Relaxed surfaces of MgSe (F-43m)

Miller indices refer to the conventional cell with roughly a = 6.0 Å. A slab's termination, or an adsorbate's site, needn't be the most stable one. Unless it was free, the lattice is the bulk crystal's, which may come from another functional.

A (110) slab (7 Mg and 7 Se atoms), relaxed in r2SCAN:
14
Lattice="4.2125 0 0 0 5.9574 0 0 0 26.9576" pbc="T T F"
Se 2.106 1.524 7.06
Mg 0 0.311 7.597
Mg 2.106 2.908 9.198
Se 0 4.396 9.3
Se 2.106 1.433 11.355
Mg 0 5.894 11.405
Mg 2.106 2.899 13.479
Se 0 4.386 13.479
Se 2.106 1.433 15.603
Mg 0 5.894 15.553
Se 0 4.396 17.658
Mg 2.106 2.908 17.759
Mg 0 0.311 19.36
Se 2.106 1.524 19.898

A (211) slab (26 Mg and 26 Se atoms), relaxed in r2SCAN with the first 24 atoms held:
52
Lattice="8.4251 0 0 0 10.3186 0 0 0 30.1287" pbc="T T F"
Se 0 4.299 12.024
Se 4.213 4.299 12.024
Mg 0 6.879 12.024
Mg 4.213 6.879 12.024
Se 2.106 0.86 13.24
Se 6.319 0.86 13.24
Mg 2.106 3.44 13.24
Mg 6.319 3.44 13.24
Mg 0 0 14.456
Mg 4.213 0 14.456
Se 0 7.739 14.456
Se 4.213 7.739 14.456
Se 2.106 4.299 15.672
Se 6.319 4.299 15.672
Mg 2.106 6.879 15.672
Mg 6.319 6.879 15.672
Se 0 0.86 16.888
Se 4.213 0.86 16.888
Mg 0 3.44 16.888
Mg 4.213 3.44 16.888
Mg 2.106 0 18.105
Mg 6.319 0 18.105
Se 2.106 7.739 18.105
Se 6.319 7.739 18.105
Se 0 7.483 7.092
Se 2.143 3.947 8.272
Se 6.283 3.947 8.272
Mg 1.758 6.313 8.439
Mg 6.667 6.314 8.439
Mg 0 8.863 9.098
Se 4.213 0.705 9.427
Mg 0 3.395 9.5
Mg 4.213 3.256 9.562
Se 0 0.848 9.844
Se 2.055 7.749 10.645
Se 6.37 7.749 10.646
Mg 2.264 0.14 10.818
Mg 6.161 0.14 10.818
Se 4.261 4.298 19.31
Se 8.377 4.297 19.311
Mg 0.011 6.897 19.401
Mg 4.202 6.899 19.403
Mg 2.107 3.397 20.19
Se 6.321 0.893 20.519
Se 2.107 0.876 20.602
Mg 6.318 3.509 20.778
Mg 4.267 9.996 21.318
Mg 8.373 9.994 21.319
Se 0.092 7.62 21.831
Se 4.122 7.622 21.832
Mg 6.319 6.513 22.486
Se 6.316 4.163 23.099

A (110) slab (10 Mg and 10 Se atoms), relaxed in r2SCAN with the first 4 atoms held:
20
Lattice="4.2125 0 0 0 5.9574 0 0 0 33.2765" pbc="T T F"
Mg 0 0 15.585
Se 2.106 1.489 15.585
Mg 2.106 2.979 17.691
Se 0 4.468 17.691
Se 2.106 1.59 7.065
Mg 0 0.379 7.61
Mg 2.106 2.974 9.202
Se 0 4.462 9.311
Mg 0 0.002 11.419
Se 2.106 1.498 11.357
Mg 2.106 2.97 13.474
Se 0 4.456 13.498
Se 2.106 1.477 19.779
Mg 0 5.949 19.803
Mg 2.106 2.981 21.858
Se 0 4.477 21.919
Se 2.106 1.483 23.965
Mg 0 5.953 24.074
Mg 2.106 3.358 25.667
Se 0 4.568 26.212
